Relaxed structures: amorphous C59B20N16Si5 at 2.551 g/cm³

A learned potential made each cell by melting and quenching, and DFT then relaxed it at 0 K.

A cell of the glass, at a fixed density (20 B, 59 C, 16 N and 5 Si atoms), relaxed in r2SCAN+rVV10:
100
Lattice="9.4328 0 0 0 9.4328 0 0 0 9.4328" pbc="T T T"
N 1.98 1.413 0.101
C 7.058 7.207 0.128
C 6.365 0.062 0.209
C 5.883 2.401 0.223
C 5.893 8.056 0.273
C 3.492 3.56 0.382
C 5.51 1.074 0.661
Si 0.435 1.5 0.682
C 7.686 5.028 1.134
C 4.178 0.669 1.18
C 3.952 6.082 1.153
C 4.824 7.511 1.188
C 7.473 6.459 1.261
B 3.788 8.603 1.356
N 0.08 0.053 1.584
B 2.546 6.588 1.669
N 2.503 8.033 1.676
N 0.366 2.862 1.758
C 3.154 3.34 1.924
N 1.502 5.725 2.185
B 8.57 2.308 2.297
C 4.589 5.277 2.266
B 8.448 0.636 2.398
C 7.359 4.46 2.424
Si 3.307 1.562 2.528
Si 1.29 8.86 2.531
Si 1.43 3.967 2.558
C 4.299 4.015 2.626
B 5.49 7.517 2.618
C 7.415 3.114 2.69
C 7.215 6.796 2.675
N 7.525 9.382 3.216
C 5.422 6.025 3.274
B 0.937 6.364 3.328
N 2.105 0.67 3.405
N 6.414 2.468 3.354
B 5.12 2.983 3.397
C 6.895 5.441 3.446
N 0.682 7.734 3.632
N 5.107 8.566 3.648
B 7.532 7.987 3.683
Si 6.103 0.701 3.937
N 4.385 1.814 3.913
C 0.87 4.21 4.463
C 0.757 5.55 4.581
C 4.776 6.411 4.558
C 4.503 7.805 4.652
B 2.079 0.631 4.831
C 7.233 5.09 4.983
N 7.448 7.671 5.108
B 0.709 7.786 5.091
B 4.284 2.131 5.345
B 8.021 3.775 5.432
N 6.484 0.465 5.663
B 5.719 3.135 5.744
C 0.139 3.626 5.733
C 4.823 5.662 5.726
C 0.306 6.42 5.66
B 7.912 6.363 5.693
C 1.172 9.103 5.67
C 3.895 8.214 5.827
C 2.971 1.399 5.902
N 7.129 2.732 5.854
C 5.931 4.731 5.882
B 7.55 1.395 6.026
B 6.758 8.504 6.023
C 0.542 2.28 6.155
C 9.099 1.255 6.369
B 3.615 0.117 6.543
C 1.961 2.181 6.634
C 0.441 0.069 6.807
C 3.51 7.262 6.813
C 4.038 5.983 6.875
C 0.476 4.486 6.958
C 0.191 5.921 7.105
C 6.285 4.583 7.382
C 8.095 6.188 7.36
N 6.388 8.023 7.362
C 2.166 2.924 7.758
C 2.814 8.085 7.824
C 1.403 4.124 7.893
C 7.436 4.969 8.025
C 0.345 8.734 7.963
C 4.118 5.141 8.053
C 1.453 7.803 8.147
C 3.785 9.22 8.097
C 5.16 4.258 8.24
C 1.179 6.382 8.162
C 7.548 7.426 8.153
B 5.345 8.521 8.225
C 8.415 8.663 8.524
C 1.869 5.297 8.657
C 2.887 2.433 8.934
C 7.703 0.297 9.072
B 3.328 0.912 9.174
N 8.295 1.59 9.22
C 7.665 4.322 9.345
C 3.259 5.089 9.293
B 7.378 2.727 9.381
C 4.967 3.415 9.383

A cell of the glass, at a fixed density (20 B, 59 C, 16 N and 5 Si atoms), relaxed in r2SCAN+rVV10:
100
Lattice="9.4328 0 0 0 9.4328 0 0 0 9.4328" pbc="T T T"
B 6.649 7.29 0.19
Si 0.139 7.378 0.373
C 4.045 9.215 0.388
B 3.626 4.411 0.452
C 0.755 2.695 0.75
N 2.465 5.308 0.725
N 8.016 7.931 0.651
C 3.078 0.894 0.811
N 7.373 0.997 0.89
N 4.979 4.507 0.951
C 8.708 3.052 1.123
C 5.484 7.424 1.361
B 7.614 9.057 1.388
C 4.445 8.276 1.467
N 1.397 7.463 1.696
B 8.304 1.659 1.763
C 2.937 1.855 1.838
C 1.749 2.687 1.81
B 2.177 6.214 1.83
B 5.812 5.086 1.983
C 8.538 4.101 2.184
C 7.346 4.799 2.463
C 5.432 6.515 2.551
B 2.077 8.522 2.556
C 1.599 3.74 2.786
C 3.666 8.18 2.802
N 7.717 9.034 2.858
B 8.666 0.635 3.041
C 0.342 4.386 2.976
C 2.891 5.801 3.217
C 3.645 1.958 3.259
C 2.889 4.287 3.26
C 4.097 6.749 3.295
C 7.407 5.784 3.539
B 1.601 0.506 3.556
C 3.967 3.474 3.568
C 6.505 6.842 3.564
C 4.749 1.004 3.666
C 4.41 9.013 3.837
B 6.959 8.426 3.885
N 0.249 0.61 4.056
N 2.5 1.519 4.136
C 0.167 5.289 4.07
C 5.206 3.936 4.205
C 5.878 1.444 4.31
C 8.41 5.784 4.486
C 6.08 2.882 4.607
C 2.342 6.072 4.576
B 5.635 5.642 4.808
C 4.486 6.818 4.809
C 1.06 5.951 4.912
C 4.816 8.287 4.944
C 6.675 0.265 5.001
B 9.426 0.931 5.398
C 3.238 6.336 5.638
C 8.506 6.691 5.643
C 7.05 3.177 5.653
Si 2.438 2.073 5.807
C 7.812 0.768 5.917
C 0.461 6.779 5.94
C 5.697 8.991 5.959
C 6.51 5.65 6.159
N 0.975 1.357 6.341
C 7.235 4.379 6.341
B 3.382 4.721 6.292
C 7.281 6.9 6.293
C 7.692 2.122 6.383
N 2.286 3.745 6.407
N 3.976 1.759 6.509
B 4.957 0.735 6.781
C 2.648 6.98 6.884
C 6.793 8.165 6.934
N 4.552 4.483 6.979
C 1.271 7.313 6.982
C 7.969 9.144 7.019
B 5.351 5.676 7.173
C 8.394 2.469 7.579
B 0.203 1.425 7.742
C 9.129 9.267 7.718
Si 4.727 2.817 7.804
B 7.848 4.014 7.764
C 4.915 7.011 7.829
B 2.296 3.734 7.879
C 3.597 7.388 7.897
N 5.48 1.159 8.084
C 0.781 8.269 8.116
C 5.951 7.998 8.295
N 6.33 3.449 8.57
C 1.971 8.994 8.639
N 3.382 3.421 8.81
C 8.118 5.239 8.769
C 3.199 8.448 8.761
B 5.28 9.384 8.78
C 0.94 1.688 9.151
Si 7.497 2.293 9.184
Si 1.21 4.615 9.21
N 9.343 5.708 9.234
C 6.919 5.8 9.189
B 5.985 4.619 9.341
C 1.945 0.777 9.374

A cell of the glass, at a fixed density (20 B, 59 C, 16 N and 5 Si atoms), relaxed in r2SCAN+rVV10:
100
Lattice="9.4328 0 0 0 9.4328 0 0 0 9.4328" pbc="T T T"
C 4.515 6.453 0.065
N 1.439 2.048 0.534
C 7.968 2.51 0.492
C 6.634 1.848 0.594
C 5.555 2.904 0.596
Si 2.716 0.753 0.719
C 9.173 6.013 0.975
B 1.397 7.745 1.001
C 4.917 7.142 1.243
C 5.555 8.411 1.206
C 7.875 5.589 1.259
Si 9.215 1.48 1.371
C 4.454 2.831 1.4
B 1.433 3.211 1.44
B 3.836 4.326 1.369
C 2.204 4.524 1.413
N 2.178 8.802 1.565
N 0.444 6.937 1.751
B 6.713 0.903 1.887
C 3.844 1.57 1.891
N 8.014 0.646 2.323
C 5.722 9.217 2.343
C 7.28 5.635 2.452
N 4.561 6.677 2.458
C 0.51 2.749 2.559
C 4.36 5.206 2.668
C 1.934 5.054 2.789
B 2.265 9.229 2.932
C 3.197 1.096 3.078
C 3.094 5.239 3.431
C 5.518 4.709 3.548
Si 0.255 7.347 3.484
C 6.628 5.715 3.578
C 4.577 7.481 3.564
C 5.258 8.721 3.579
C 0.242 3.382 3.738
B 0.751 4.85 3.775
N 1.435 8.564 3.903
Si 7.973 0.234 3.974
N 8.127 7.926 3.968
B 5.305 3.353 4.26
C 3.256 1.673 4.359
B 7.286 6.795 4.509
C 3.824 2.937 4.62
N 0.341 5.991 4.557
N 9.208 1.108 4.722
C 3.327 5.756 4.735
C 4.012 6.951 4.754
B 9.173 2.55 4.932
C 5.435 9.368 4.856
C 6.403 2.486 4.996
C 6.589 0.925 5.07
Si 1.032 0.146 5.276
N 2.38 1.257 5.432
C 2.964 3.59 5.575
B 9.046 6.39 5.787
B 7.225 3.424 5.905
C 3.084 5.003 5.863
N 7.596 6.445 5.851
C 4.197 7.565 5.981
C 4.867 8.799 5.976
B 2.03 2.532 6.06
C 8.728 3.29 6.232
C 7.124 0.597 6.494
N 6.525 4.438 6.811
C 0.24 8.791 6.833
C 0.18 7.221 6.959
C 3.257 5.585 7.121
B 7.022 5.836 7.053
C 8.226 9.426 7.096
C 3.808 6.862 7.162
C 4.881 0.028 7.28
C 0.104 3.617 7.288
C 1.34 2.804 7.393
C 6.081 0.999 7.504
B 5.35 2.396 7.491
B 3.566 0.882 7.572
N 3.939 2.249 7.709
B 2.908 3.302 7.745
C 5.903 3.796 7.767
C 0.544 6.797 8.243
N 7.113 6.284 8.339
B 0.992 9.119 8.278
N 2.323 0.597 8.373
C 3.114 4.756 8.373
C 4.33 7.297 8.415
C 4.988 8.521 8.391
C 8.099 0.242 8.528
B 1.555 1.893 8.533
C 9.162 4.318 8.547
C 6.663 0.686 8.921
C 1.216 7.758 8.944
C 0.381 5.565 9.069
N 9.208 0.287 9.219
C 5.716 4.232 9.197
C 8.387 3.546 9.284
B 1.877 5.044 9.419
C 4.306 4.972 9.395
B 6.905 5.372 9.374
C 5.816 8.954 9.366
